Relaxed structures from a DFT study of an N vacancy near the interface of Si3N4 on the polar faces of Al0.25Ga0.75N

They can include metastable forms and reference structures, such as a clean host or a free molecule. Learned potentials proposed many of the starting structures, and made any amorphous part.

A periodic cell (Al20Ga55H21N145Si50, charge -1), relaxed in r2SCAN:
291
Lattice="11.4786 0 0 -0.4415 11.4701 0 -0.3003 -0.2072 23.7841" pbc="T T T"
H 7.446 10.116 0.028
N 10.172 1.173 0.47
N 9.117 4.352 0.702
N 4.252 11.041 0.723
N 6.953 1.942 0.774
N 3.803 2.689 0.82
N 0.714 3.481 0.846
N 6.05 5 0.776
N -0.07 6.502 0.757
N 5.212 8.011 0.912
N 2.067 8.837 0.871
N 10.526 9.626 0.865
N 1.601 0.371 0.951
N 3.055 5.777 0.998
N 8.263 7.331 0.977
N 7.458 10.374 1.008
Ga 8.706 2.453 1.23
Al 0.38 1.646 1.342
Al 9.236 10.934 1.321
Ga 6.505 0.218 1.353
Ga 3.329 0.861 1.41
Ga 5.655 3.155 1.387
Ga 1.721 7.004 1.418
Ga 10.099 7.809 1.411
Al 0.809 10.136 1.421
Ga 2.537 4.059 1.461
Ga 10.889 4.78 1.472
Ga 7.797 5.528 1.467
Al 4.724 6.242 1.459
Ga 3.84 9.288 1.45
Ga 6.946 8.595 1.566
N 9.211 10.915 3.243
N 6.505 0.168 3.327
N 0.338 1.724 3.27
N 8.763 2.48 3.251
N 0.836 10.05 3.34
N 3.474 0.926 3.365
N 5.641 3.293 3.351
N 2.551 4.019 3.415
N 10.93 4.785 3.378
N 7.801 5.514 3.392
N 4.804 6.302 3.382
N 1.707 7.076 3.42
N 10.069 7.817 3.358
N 3.871 9.291 3.398
N 6.92 8.586 3.472
Ga 1.667 0.417 3.905
Ga 10.079 1.218 3.939
Ga 6.972 1.973 3.905
Al 3.02 5.797 3.922
Ga 10.527 9.628 3.946
Ga 3.884 2.721 3.977
Ga 0.786 3.477 3.984
Ga 9.166 4.244 3.976
Al 6.064 5.027 3.977
Ga -0.062 6.567 4.011
Ga 8.3 7.313 3.998
Al 5.186 8.056 4.01
Al 2.117 8.829 3.993
Ga 7.434 10.413 3.956
Ga 4.327 11.11 4.004
N 1.686 0.445 5.886
N 10.088 1.213 5.896
N 6.978 1.935 5.888
N 3.89 2.73 5.924
N 0.768 3.522 5.938
N 9.235 4.279 5.923
N 6.096 5.023 5.863
N 2.992 5.82 5.854
N 8.319 7.341 5.932
N 5.178 8.113 5.893
N 2.157 8.838 5.899
N 10.525 9.639 5.896
N 7.413 10.442 5.914
N -0.045 6.537 5.963
N 4.364 11.111 5.966
Al 6.539 0.197 6.52
Ga 3.449 0.943 6.547
Ga 8.748 2.478 6.513
Ga 5.664 3.238 6.524
Ga 2.565 4.031 6.519
Al 10.972 4.781 6.528
Ga 7.86 5.539 6.506
Ga 4.766 6.303 6.513
Al 1.714 7.078 6.481
Ga 10.103 7.858 6.533
Ga 6.965 8.632 6.499
Al 3.886 9.353 6.516
Ga 0.826 10.132 6.543
Ga 9.2 10.904 6.54
Ga 0.379 1.718 6.558
N 6.542 0.212 8.426
N 10.995 4.784 8.423
N 7.83 5.549 8.44
N 1.732 7.091 8.372
N 6.953 8.625 8.445
N 3.931 9.326 8.406
N 3.428 0.993 8.511
N 0.42 1.694 8.528
N 8.761 2.498 8.455
N 5.64 3.279 8.484
N 2.618 3.999 8.481
N 4.837 6.312 8.472
N 10.11 7.907 8.475
N 0.851 10.188 8.516
N 9.214 10.914 8.492
Ga 9.204 4.309 9.032
Al 6.114 5.028 9.049
Ga -0.033 6.6 9.018
Ga 8.32 7.357 9.013
Al 5.233 8.088 9.02
Ga 10.091 1.234 9.108
Ga 6.988 1.994 9.089
Al 3.909 2.747 9.085
Ga 0.847 3.512 9.126
Ga 3.03 5.812 9.074
Ga 2.162 8.854 9.095
Ga 7.433 10.407 9.081
Ga 4.317 11.133 9.055
Al 1.725 0.451 9.156
Ga 10.563 9.692 9.181
N 6.146 5.008 10.943
N 0.002 6.655 10.939
N 8.363 7.388 10.922
N 5.24 8.096 10.905
N 10.082 1.312 11.05
N 3.927 2.76 10.976
N 9.213 4.328 10.955
N 2.986 5.853 11.016
N 7.45 10.423 11.043
N 4.286 11.06 10.996
N 1.702 0.466 11.075
N 7.062 1.99 11.058
N 0.836 3.504 11.126
N 2.204 8.816 11.057
N 10.572 9.766 11.196
Ga 10.99 4.882 11.526
Ga 4.801 6.287 11.545
Ga 6.485 0.179 11.587
Al 0.369 1.716 11.642
Al 8.805 2.598 11.585
Ga 5.686 3.232 11.616
Ga 7.878 5.633 11.592
Ga 10.118 7.912 11.598
Ga 7.012 8.608 11.562
Al 3.954 9.279 11.58
Ga 3.491 0.974 11.699
Ga 2.636 4.061 11.742
Al 1.693 7.084 11.653
Ga 0.962 10.13 11.838
Ga 9.151 11.042 11.755
H 0.231 1.507 13.214
H 3.723 1.13 13.269
N 6.132 0.043 13.421
N 8.968 2.99 13.39
N 10.831 5.247 13.45
N 5.043 6.149 13.439
N 8.109 5.804 13.507
N 1.432 7.198 13.517
N 10.028 7.856 13.495
N 7.031 8.316 13.454
N 4.102 8.739 13.518
N 3.028 4.275 13.589
N 5.628 3.162 13.698
N 9.064 0.041 13.794
N 1.59 9.884 13.758
H 6.607 3.403 13.899
H 0.021 4.576 13.872
Si 9.191 4.608 13.944
H 4.31 9.675 13.908
Si 8.442 7.445 14.026
Si 5.532 7.656 14.03
Si -0.166 6.89 14.111
Si 4.616 4.677 14.181
H 0.46 2.674 14.276
Si 2.419 8.404 14.262
Si 5.646 1.379 14.449
H 9.362 11.016 14.353
Si 7.004 11.222 14.476
Si 8.881 1.768 14.572
N 0.595 3.433 14.955
Si 2.23 3.909 15.038
Si 0.901 10.682 15.036
N 7.301 1.42 15.142
N 1.537 0.882 15.317
N 10.687 10.699 15.523
N 9.271 4.385 15.615
N 3.422 2.763 15.655
N 5.741 7.694 15.738
N 4.693 0.502 15.757
N 10.141 1.909 15.76
N 8.532 7.862 15.75
N 6.658 10.213 15.78
N 4.783 4.852 15.909
N -0.297 6.87 15.87
N 2.86 8.131 15.935
Si 10.695 3.529 16.034
Si -0.074 0.863 16.122
Si 3.034 1.22 16.118
N 2.051 5.295 16.083
H 9.1 5.189 16.202
Si 7.094 8.619 16.299
N 1.344 10.136 16.645
Si 4.413 7.978 16.712
Si 4.564 3.374 16.81
Si 9.899 7.621 16.794
Si 5.33 10.916 16.757
H 6.469 2.127 16.913
Si 3.493 5.427 16.977
Si 0.68 5.836 16.964
Si -0.29 10.26 17.144
Si 2.571 9.274 17.313
N 4.305 9.629 17.334
N -0.282 4.296 17.455
N 5.725 2.412 17.556
H 7.049 6.139 17.663
N -0.1 0.375 17.84
N 2.574 1.444 17.752
N 10.434 8.952 17.828
N 4.07 6.743 17.888
N 6.881 0.175 18.017
N 3.499 4.054 17.998
N 7.128 8.812 18.007
N 9.609 6.55 18.083
H 2.06 0.695 18.192
H 8.768 2.3 18.67
Si 8.095 6.092 18.703
Si 7.394 10.415 18.731
Si 2.657 2.818 18.781
N 9.746 2.326 18.938
Si 10.165 4.026 18.899
N 2.047 8.842 18.925
Si 5.925 1.338 18.986
Si 1.433 7.167 18.995
Si 10.394 0.765 19.247
N 8.431 4.511 19.251
N 8.998 10.753 19.319
Si 10.741 6.775 19.478
Si 10.115 9.375 19.517
Si 4.203 6.372 19.631
Si 6.518 8.161 19.56
N 4.992 -0.006 19.762
N 3.823 2.34 19.933
N 1.317 3.129 19.86
N -0.435 5.141 19.906
N 5.362 4.978 20.011
N 2.417 5.995 19.958
N 7.498 6.901 20.127
N 4.888 7.987 20.058
N 6.407 2.561 20.191
N 6.659 9.795 20.16
N 2.134 0.34 20.299
Si 7.108 4.14 20.281
N 9.819 7.936 20.326
Si 1.715 10.021 20.308
N 0.006 9.936 20.374
Si 1.15 4.803 20.544
Si 3.757 0.767 20.596
Si 4.883 3.422 20.587
Si 4.778 9.782 20.596
Si 1.135 1.639 20.883
H -0.306 10.736 20.936
N 10.992 0.971 20.982
Si 8.631 7.427 21.424
N 3.129 9.892 21.392
Si 7.196 10.134 21.788
H 0.007 8.436 21.859
N 8.342 0.318 21.992
N 7.3 4.347 22.039
N 0.543 7.646 22.183
N 5.477 10.189 22.214
N 4.025 0.946 22.291
H 7.547 0.88 22.322
N 4.476 3.657 22.253
N 0.725 4.911 22.257
N 9.462 6.044 22.301
N 8.056 8.765 22.284
Si 9.796 1.274 22.355
N 1.645 2.325 22.392
N 10.077 3.056 22.379
H 5.421 6.151 22.425
Si 8.908 4.413 22.712
Si -0.263 6.328 22.724
Si 3.983 10.82 22.747
Si 5.726 4.755 22.803
Si 3.391 2.416 22.878
Si 0.345 3.392 22.898
H 1.664 8.486 23.624
H 10.227 9.348 23.626
H 4.96 7.848 23.675
H 7.92 7.277 23.751

A periodic cell (Al20Ga55H21N145Si50, charge +1), relaxed in r2SCAN:
291
Lattice="11.4786 0 0 -0.4415 11.4701 0 -0.3003 -0.2072 23.7841" pbc="T T T"
H 7.364 10.434 0.013
N 10.228 1.204 0.458
N 0.05 6.621 0.608
N 9.195 4.416 0.675
N 7.005 1.974 0.767
N 3.857 2.728 0.839
N 0.77 3.535 0.838
N 6.103 5.026 0.75
N 2.176 8.93 0.847
N 10.605 9.686 0.825
N 3.121 5.827 0.92
N 8.331 7.382 0.894
N 5.273 8.063 0.898
N 4.418 11.161 0.904
N 1.68 0.433 0.95
N 7.526 10.443 1.009
Ga 8.765 2.513 1.232
Al 9.307 10.977 1.33
Al 0.437 1.691 1.353
Ga 5.714 3.198 1.413
Ga 10.966 4.873 1.426
Ga 7.853 5.584 1.435
Al 4.782 6.284 1.441
Ga 1.82 7.075 1.388
Ga 10.161 7.87 1.356
Al 0.879 10.204 1.42
Ga 3.375 0.934 1.497
Ga 2.595 4.127 1.462
Ga 7.022 8.648 1.525
Ga 3.943 9.348 1.502
Ga 6.666 0.314 1.565
N 8.804 2.524 3.24
N 9.257 10.948 3.239
N 0.376 1.765 3.266
N 10.98 4.85 3.326
N 10.118 7.855 3.301
N 0.884 10.091 3.326
N 3.51 0.973 3.416
N 5.683 3.329 3.358
N 2.594 4.072 3.401
N 7.839 5.558 3.354
N 4.841 6.342 3.359
N 1.757 7.126 3.373
N 6.971 8.628 3.433
N 3.922 9.34 3.42
N 6.574 0.224 3.452
Ga 1.695 0.456 3.94
Ga 10.116 1.256 3.947
Al 3.059 5.843 3.934
Ga 10.574 9.659 3.941
Ga 7.025 2.045 3.978
Ga 3.92 2.776 4.006
Ga 0.822 3.526 3.974
Ga 9.214 4.297 3.954
Al 6.102 5.072 3.972
Ga -0.015 6.618 3.995
Ga 8.346 7.351 3.978
Al 5.238 8.091 4.011
Al 2.158 8.87 4.001
Ga 7.499 10.429 4.004
Ga 4.364 11.155 4.058
N 3.007 5.852 5.848
N 1.7 0.47 5.899
N 10.104 1.238 5.894
N 6.997 1.974 5.925
N 3.904 2.764 5.937
N 0.784 3.551 5.92
N 9.257 4.306 5.897
N 6.113 5.052 5.852
N -0.022 6.566 5.939
N 8.341 7.366 5.908
N 5.202 8.139 5.885
N 2.175 8.862 5.896
N 10.548 9.661 5.884
N 7.437 10.459 5.938
N 4.378 11.139 5.995
Al 6.557 0.221 6.542
Ga 8.773 2.509 6.528
Ga 5.674 3.274 6.549
Ga 2.575 4.061 6.531
Al 10.988 4.809 6.52
Ga 7.878 5.564 6.497
Ga 4.782 6.329 6.517
Al 1.728 7.104 6.491
Ga 10.12 7.881 6.531
Ga 6.984 8.646 6.513
Al 3.902 9.373 6.526
Ga 3.46 0.975 6.572
Ga 0.391 1.747 6.567
Ga 0.842 10.153 6.556
Ga 9.225 10.925 6.553
N 6.534 0.222 8.438
N 10.987 4.793 8.411
N 7.822 5.557 8.426
N 1.723 7.1 8.375
N 6.94 8.63 8.447
N 3.921 9.335 8.409
N 3.42 1.009 8.528
N 0.414 1.705 8.531
N 8.755 2.506 8.461
N 5.626 3.29 8.498
N 2.607 4.011 8.484
N 4.824 6.32 8.47
N 10.102 7.917 8.467
N 0.846 10.199 8.521
N 9.21 10.921 8.496
Ga 9.195 4.317 9.027
Ga -0.044 6.606 9.015
Ga 8.31 7.363 9.007
Al 5.216 8.094 9.025
Ga 10.084 1.24 9.116
Ga 6.975 2.002 9.098
Al 3.893 2.763 9.109
Ga 0.836 3.522 9.133
Al 6.102 5.038 9.05
Ga 3.016 5.818 9.084
Ga 2.151 8.862 9.104
Ga 7.424 10.413 9.083
Ga 4.305 11.139 9.065
Al 1.715 0.46 9.172
Ga 10.557 9.699 9.185
N 9.176 4.313 10.945
N 6.113 5.004 10.939
N -0.036 6.642 10.933
N 8.324 7.384 10.911
N 5.192 8.088 10.906
N 3.887 2.77 11.007
N 2.949 5.84 11.027
N 7.414 10.414 11.04
N 4.246 11.053 11.002
N 1.678 0.461 11.097
N 10.054 1.296 11.057
N 7.021 1.981 11.067
N 0.8 3.495 11.127
N 2.166 8.807 11.063
N 10.545 9.761 11.197
Ga 10.948 4.866 11.512
Ga 4.766 6.274 11.544
Ga 6.962 8.599 11.546
Ga 6.448 0.167 11.59
Al 8.768 2.579 11.574
Ga 5.656 3.236 11.633
Ga 7.844 5.623 11.57
Al 1.652 7.072 11.648
Ga 10.079 7.907 11.575
Al 3.911 9.269 11.595
Ga 3.467 0.974 11.708
Al 0.336 1.708 11.653
Ga 2.58 4.061 11.778
Ga 0.93 10.116 11.849
Ga 9.112 11.025 11.752
H 0.206 1.506 13.229
H 3.748 1.149 13.298
N 6.045 -0.009 13.417
N 8.908 2.945 13.379
N 10.759 5.199 13.432
N 4.97 6.107 13.441
N 6.943 8.286 13.429
N 8.042 5.774 13.485
N 1.364 7.15 13.511
N 9.958 7.825 13.463
N 4.032 8.689 13.539
N 5.533 3.148 13.725
N 2.904 4.272 13.659
N 8.969 -0.006 13.796
N 1.561 9.833 13.779
H -0.051 4.537 13.86
Si 9.112 4.568 13.921
H 4.233 9.626 13.93
H 6.502 3.396 13.959
Si 8.36 7.422 13.973
Si 5.459 7.615 14.024
Si -0.246 6.843 14.063
Si 4.508 4.659 14.198
H 0.401 2.651 14.264
Si 2.357 8.332 14.278
H 9.272 10.972 14.344
Si 5.538 1.335 14.424
Si 8.781 1.717 14.55
Si 6.904 11.183 14.484
N 0.5 3.378 14.988
N 7.201 1.387 15.132
Si 2.118 3.895 15.119
Si 0.874 10.613 15.06
N 1.487 0.815 15.357
N 10.64 10.644 15.486
N 9.162 4.317 15.589
N 3.323 2.752 15.731
N 5.661 7.648 15.737
N 8.421 7.878 15.675
N 4.595 0.461 15.769
N 10.036 1.814 15.759
N -0.425 6.795 15.803
N 6.53 10.182 15.794
N 4.652 4.853 15.93
Si 10.56 3.431 16.004
N 2.774 7.985 15.964
Si -0.144 0.799 16.096
Si 2.975 1.182 16.142
H 9.004 5.102 16.207
N 1.879 5.245 16.261
Si 6.996 8.594 16.275
Si 9.763 7.575 16.676
Si 4.341 7.912 16.724
N 1.266 10.011 16.677
Si 4.509 3.374 16.829
Si 5.182 10.842 16.768
H 6.385 2.073 16.918
Si 3.381 5.408 17.032
Si 0.388 5.744 16.975
Si -0.377 10.177 17.092
N 11.037 4.154 17.447
Si 2.419 9.067 17.389
N 4.17 9.538 17.374
N 5.663 2.39 17.573
N 10.32 8.868 17.739
N -0.158 0.29 17.829
N 2.524 1.354 17.793
H 6.829 6.003 17.754
N 9.401 6.424 17.875
N 4.042 6.685 17.929
N 6.728 0.108 18.047
N 7.061 8.769 17.993
H 1.833 0.691 18.116
N 3.477 4.039 18.083
H 8.802 2.188 18.502
Si 7.99 5.982 18.666
Si 7.302 10.37 18.718
Si 2.686 2.73 18.785
Si 10.129 3.902 18.928
Si 5.814 1.299 19.006
N 9.684 2.214 19.011
Si 10.776 6.553 18.981
N 1.848 8.715 19.019
Si 10.352 0.661 19.25
N 8.434 4.436 19.254
N 8.934 10.658 19.293
Si 10.079 9.265 19.425
Si 4.311 6.251 19.617
Si 6.548 8.113 19.558
N -0.381 5.074 19.834
N 3.956 2.205 19.856
N 1.42 3.082 19.909
N 4.464 11.257 19.873
N 5.457 4.875 20.001
N 7.584 6.888 20.097
N 10.069 7.707 20.088
N 4.941 7.86 20.099
N 6.447 2.441 20.242
N 6.612 9.737 20.177
Si 1.583 10.062 20.174
Si 7.164 4.013 20.302
N 2.614 6.054 20.277
N -0.112 9.951 20.34
N 2.146 0.301 20.408
Si 1.203 4.767 20.5
Si 3.771 0.704 20.636
Si 4.941 3.343 20.59
Si 2.122 7.717 20.601
Si 4.687 9.62 20.637
Si 1.131 1.609 20.928
H -0.447 10.736 20.908
N 10.995 0.948 20.991
N 2.877 9.284 21.199
Si 8.836 7.36 21.253
H 0.214 8.359 21.689
Si 7.331 10.065 21.718
N 0.77 7.506 21.763
N 8.379 0.267 21.986
N 7.368 4.313 22.038
H 7.56 0.871 22.108
N 8.351 8.772 22.082
N 4.515 3.593 22.24
N 0.803 4.864 22.204
N 9.603 6.028 22.215
N 4.058 0.889 22.331
N 5.485 10.071 22.262
Si 9.826 1.26 22.371
N 1.681 2.287 22.421
N 10.133 3.05 22.365
H 5.442 6.106 22.363
Si -0.137 6.263 22.599
Si 8.984 4.416 22.688
Si 5.773 4.732 22.784
Si 3.406 2.411 22.919
Si 0.389 3.375 22.901
Si 4.415 11.082 23.043
H 1.929 8.702 23.608
H 10.24 9.453 23.585
H 7.998 7.307 23.664
H 4.991 7.919 23.662

A periodic cell (Al20Ga55H21N145Si50, charge +2, net moment 1 μB), relaxed in r2SCAN:
291
Lattice="11.4786 0 0 -0.4415 11.4701 0 -0.3003 -0.2072 23.7841" pbc="T T T"
H 7.265 10.319 0.015
N 10.192 1.206 0.468
N 0.023 6.615 0.586
N 9.167 4.403 0.678
N 6.984 1.984 0.766
N 3.831 2.724 0.824
N 0.741 3.522 0.835
N 6.085 5.032 0.761
N 2.12 8.9 0.834
N 10.556 9.679 0.817
N 4.298 11.084 0.763
N 1.632 0.421 0.927
N 8.292 7.37 0.918
N 5.237 8.05 0.89
N 7.461 10.429 0.999
N 3.073 5.802 1.054
Ga 8.732 2.493 1.244
Al 9.243 10.971 1.31
Ga 6.532 0.284 1.421
Ga 3.356 0.887 1.43
Al 0.392 1.669 1.352
Ga 5.692 3.187 1.4
Ga 10.93 4.856 1.421
Ga 7.841 5.571 1.449
Ga 1.713 7.11 1.421
Ga 10.114 7.869 1.352
Al 0.829 10.198 1.408
Ga 2.54 4.004 1.482
Al 4.837 6.293 1.459
Ga 6.988 8.644 1.542
Ga 3.899 9.345 1.49
N 8.787 2.515 3.247
N 9.226 10.939 3.226
N 0.359 1.757 3.264
N 10.959 4.841 3.323
N 10.1 7.843 3.299
N 0.86 10.075 3.315
N 6.524 0.209 3.364
N 3.487 0.96 3.372
N 5.66 3.322 3.35
N 2.576 4.073 3.399
N 7.817 5.548 3.366
N 4.8 6.325 3.353
N 1.743 7.103 3.372
N 6.941 8.612 3.445
N 3.893 9.324 3.41
Ga 1.683 0.446 3.925
Ga 10.094 1.241 3.944
Ga 6.998 2.011 3.937
Ga 10.544 9.655 3.936
Ga 3.911 2.747 3.994
Ga 0.79 3.513 3.98
Ga 9.191 4.281 3.962
Al 6.087 5.049 3.977
Al 3.038 5.828 3.975
Ga -0.05 6.604 4.005
Ga 8.325 7.344 3.985
Al 5.211 8.091 4.015
Al 2.139 8.87 4.003
Ga 7.453 10.438 3.97
Ga 4.343 11.15 4.034
N 1.695 0.46 5.89
N 10.098 1.229 5.892
N 6.987 1.96 5.9
N 3.894 2.753 5.926
N 0.779 3.544 5.922
N 9.251 4.301 5.904
N 6.103 5.047 5.855
N 2.999 5.844 5.867
N -0.027 6.56 5.944
N 8.336 7.36 5.913
N 5.19 8.127 5.887
N 2.164 8.851 5.895
N 10.538 9.653 5.882
N 7.422 10.456 5.917
N 4.368 11.13 5.98
Al 6.548 0.214 6.533
Ga 8.762 2.498 6.519
Ga 5.671 3.26 6.539
Ga 2.57 4.046 6.54
Al 10.982 4.802 6.529
Ga 7.874 5.559 6.504
Ga 4.78 6.323 6.533
Al 1.72 7.1 6.508
Ga 10.112 7.878 6.538
Ga 6.978 8.645 6.507
Al 3.895 9.366 6.527
Ga 9.211 10.918 6.544
Ga 3.454 0.963 6.567
Ga 0.385 1.734 6.564
Ga 0.832 10.148 6.556
N 6.541 0.215 8.434
N 10.996 4.792 8.421
N 7.831 5.554 8.435
N 1.73 7.098 8.39
N 6.95 8.624 8.447
N 3.929 9.328 8.413
N 3.427 1.003 8.526
N 0.423 1.699 8.532
N 8.762 2.502 8.459
N 5.636 3.284 8.492
N 2.615 4.005 8.49
N 4.834 6.316 8.482
N 10.111 7.91 8.476
N 0.854 10.194 8.526
N 9.217 10.914 8.492
Ga 9.202 4.312 9.033
Ga -0.035 6.604 9.032
Ga 8.319 7.36 9.018
Al 5.23 8.092 9.036
Ga 10.092 1.234 9.111
Ga 6.985 1.995 9.095
Al 3.905 2.756 9.106
Ga 0.843 3.516 9.134
Al 6.114 5.032 9.056
Ga 3.027 5.815 9.092
Ga 2.162 8.861 9.117
Ga 7.433 10.406 9.081
Ga 4.315 11.135 9.063
Al 1.725 0.456 9.176
Ga 10.565 9.694 9.188
N 6.138 5.001 10.948
N 8.352 7.38 10.929
N 5.223 8.088 10.923
N 3.911 2.764 11.006
N 9.2 4.313 10.959
N 2.975 5.839 11.037
N -0.009 6.644 10.956
N 7.44 10.405 11.04
N 4.268 11.05 11.002
N 1.702 0.459 11.112
N 10.078 1.292 11.056
N 7.046 1.976 11.068
N 0.821 3.496 11.132
N 2.193 8.809 11.084
N 10.569 9.755 11.209
Ga 10.973 4.867 11.52
Ga 6.475 0.159 11.583
Al 8.794 2.574 11.574
Ga 5.681 3.23 11.634
Ga 7.867 5.621 11.585
Ga 4.793 6.273 11.554
Ga 10.105 7.905 11.594
Ga 6.995 8.596 11.57
Al 3.942 9.27 11.61
Ga 3.497 0.97 11.704
Al 0.357 1.71 11.657
Al 1.686 7.072 11.664
Ga 9.137 11.021 11.746
Ga 2.607 4.056 11.766
Ga 0.954 10.116 11.865
H 0.229 1.533 13.239
H 3.83 1.147 13.304
N 6.079 -0.049 13.409
N 8.958 2.934 13.386
N 10.805 5.206 13.463
N 8.09 5.773 13.506
N 5.006 6.107 13.454
N 1.422 7.148 13.542
N 10.01 7.826 13.501
N 7 8.281 13.465
N 2.945 4.254 13.649
N 4.078 8.689 13.564
N 5.569 3.139 13.719
N 9.014 -0.027 13.793
N 1.591 9.825 13.818
H 0.001 4.538 13.86
Si 9.151 4.556 13.927
H 4.289 9.628 13.945
H 6.539 3.377 13.956
Si 8.415 7.414 14.016
Si 5.506 7.61 14.045
Si -0.185 6.855 14.07
Si 4.555 4.648 14.197
H 0.406 2.65 14.26
Si 2.41 8.345 14.309
H 9.308 10.946 14.34
Si 5.556 1.304 14.404
Si 8.811 1.69 14.541
Si 6.943 11.157 14.472
N 0.533 3.356 15.01
N 7.23 1.365 15.105
Si 2.18 3.825 15.093
Si 0.915 10.593 15.113
N 1.517 0.8 15.368
N 9.196 4.297 15.599
N 10.694 10.6 15.569
N 3.375 2.708 15.705
N 8.502 7.855 15.74
N 4.648 0.431 15.771
N 10.062 1.774 15.763
N 5.716 7.638 15.761
N 6.596 10.167 15.795
N 4.689 4.832 15.93
N -0.353 6.809 15.871
Si 10.57 3.377 16.006
N 2.818 8.032 16.008
Si -0.106 0.776 16.128
Si 3.021 1.147 16.149
H 9.008 5.077 16.213
N 1.941 5.224 16.213
Si 7.055 8.585 16.302
Si 4.391 7.92 16.738
Si 4.534 3.343 16.828
Si 0.4 5.556 16.769
Si 9.844 7.617 16.778
N 1.348 10.054 16.765
Si 5.278 10.858 16.779
H 6.413 2.061 16.89
Si 3.438 5.396 17.034
Si -0.295 10.207 17.191
N 11.061 4.158 17.442
N 4.27 9.555 17.407
Si 2.541 9.152 17.458
N 5.702 2.37 17.561
H 6.994 6.08 17.659
N 2.596 1.352 17.794
N -0.121 0.327 17.871
N 4.048 6.7 17.935
N 10.435 8.887 17.858
N 6.87 0.129 18.027
N 3.478 4.012 18.039
N 9.564 6.467 17.995
N 7.122 8.77 18.015
H 2.047 0.617 18.211
H 8.74 2.192 18.612
Si 8.059 6.044 18.678
Si 7.39 10.371 18.735
Si 2.668 2.737 18.786
Si 10.093 3.925 18.938
Si 5.937 1.299 18.991
N 9.683 2.241 18.989
N 8.416 4.471 19.241
N 2.057 8.828 19.19
Si 10.381 0.705 19.277
Si 10.76 6.662 19.28
N 8.999 10.686 19.355
Si 10.135 9.331 19.545
Si 4.255 6.328 19.645
Si 6.519 8.134 19.572
N 4.997 -0.034 19.802
N 1.299 3.042 19.826
N -0.42 5.061 19.848
N 3.81 2.333 19.98
N 5.401 4.949 20.012
Si 1.481 7.351 19.962
N 2.47 5.922 20.07
N 7.528 6.88 20.108
N 4.899 7.945 20.109
N 6.406 2.528 20.203
N 9.912 7.822 20.237
N 6.655 9.764 20.174
Si 7.114 4.097 20.285
N 2.157 0.346 20.358
Si 1.727 10.099 20.432
Si 1.165 4.671 20.472
N -0.005 9.918 20.495
Si 3.791 0.771 20.64
Si 4.894 3.407 20.595
Si 4.799 9.764 20.643
Si 1.134 1.612 20.909
N 10.998 0.946 21.004
H -0.362 10.731 21.017
Si 8.701 7.392 21.351
N 3.147 9.893 21.507
N 0.736 7.462 21.646
H 0.191 8.327 21.615
Si 7.262 10.105 21.779
N 8.37 0.296 22.005
N 7.346 4.351 22.03
N 0.79 4.854 22.199
N 9.562 6.027 22.222
N 8.19 8.752 22.209
H 7.567 0.84 22.346
N 4.084 0.959 22.323
N 4.498 3.678 22.261
N 5.532 10.161 22.255
Si 9.81 1.262 22.371
N 1.673 2.315 22.394
N 10.114 3.053 22.367
H 5.462 6.16 22.403
Si -0.173 6.251 22.567
Si 8.956 4.41 22.691
Si 5.77 4.766 22.788
Si 4.053 10.84 22.798
Si 3.427 2.422 22.884
Si 0.368 3.359 22.89
H 1.877 8.656 23.596
H 10.192 9.444 23.577
H 7.935 7.334 23.692
H 4.985 7.917 23.655
